Relaxed structures: AlAs/Al0.25Ga0.75As0.5625Sb0.4375 on GaAs(001)

Each layer is strained to the substrate's lattice, and an alloy is one quasirandom cell.

A superlattice of the two layers (Al31As39Ga17Sb9), relaxed in r2SCAN:
96
Lattice="7.9917 0 0 0 7.9917 0 0 0 35.1713" pbc="T T T"
Al 3.995 0.005 0.621
Al 0.002 0.088 0.693
Al 7.971 3.918 0.733
Al 4.015 3.995 0.658
As 2.017 0.017 2.088
As 5.975 0.014 2.088
As 2.017 3.985 2.098
As 5.973 3.985 2.135
Al 2.018 1.999 3.539
Al 5.974 1.99 3.549
Al 1.998 5.998 3.512
Al 5.992 6.004 3.523
As 0.003 1.996 4.947
As 0.002 5.998 4.944
As 3.992 5.998 4.949
As 3.993 1.996 4.983
Al 0.001 0 6.378
Al 0 3.998 6.374
Al 3.995 4.004 6.387
Al 3.994 7.986 6.391
As 1.995 3.999 7.808
As 5.996 3.999 7.808
As 1.994 7.99 7.808
As 5.996 7.99 7.808
Al 1.997 1.996 9.232
Al 5.994 1.998 9.235
Al 1.996 5.996 9.235
Al 5.995 5.995 9.237
As 0.002 1.993 10.661
As 3.993 1.993 10.66
As 0.002 5.998 10.658
As 3.993 5.997 10.661
Al 3.997 0 12.098
Al 0.007 3.999 12.076
Al 3.987 3.995 12.081
Al -0.001 7.988 12.094
As 1.994 3.999 13.516
As 5.996 3.998 13.478
As 1.995 7.986 13.526
As 5.997 7.986 13.528
Al 1.983 2.001 14.941
Al 6.011 2.024 14.918
Al 5.993 5.962 14.936
Al 1.998 5.988 14.961
As 4.008 2.015 16.324
As 7.981 2.014 16.375
As 4.008 5.968 16.372
As 7.978 5.969 16.372
Al 4.077 0.018 17.725
Ga 0.007 3.996 17.849
Ga 3.993 3.965 17.814
Al 7.898 7.984 17.762
As 5.974 0.018 19.246
As 5.982 3.978 19.246
Sb 2.009 0.012 19.294
As 2.016 3.965 19.293
Ga 5.936 5.988 20.637
Ga 5.992 2.004 20.715
Ga 2.092 5.896 20.78
Al 1.995 2.087 20.864
As 4.044 2.014 22.21
As 7.938 2.014 22.223
As 4.066 5.977 22.204
Sb 7.957 5.98 22.26
Al 4.095 0.003 23.623
Ga 4.09 3.995 23.649
Ga 7.899 0.114 23.759
Ga 7.881 3.883 23.772
Sb 2.035 0.043 25.243
As 5.949 0.034 25.224
Sb 2.025 3.955 25.242
As 5.947 3.957 25.215
Ga 5.983 5.971 26.593
Ga 5.911 2.018 26.709
Ga 1.981 5.995 26.809
Ga 2.117 1.999 26.929
As 4.08 2.021 28.336
Sb 7.945 2.009 28.346
Sb 4.052 5.982 28.326
Sb 7.911 5.975 28.338
Al 4.12 0.119 29.831
Ga 4.027 3.903 29.904
Ga 7.976 3.993 30.021
Al 7.843 7.986 29.97
Sb 2.032 0.032 31.379
As 2.043 3.946 31.384
As 5.959 3.965 31.422
As 5.933 0.042 31.455
Ga 2.124 5.896 32.847
Ga 5.882 5.985 32.807
Ga 5.984 2.018 32.929
Al 2 2.088 32.983
Sb 7.987 5.979 34.319
As 4.004 2.02 34.389
As 7.978 2.023 34.383
As 4.013 5.975 34.378
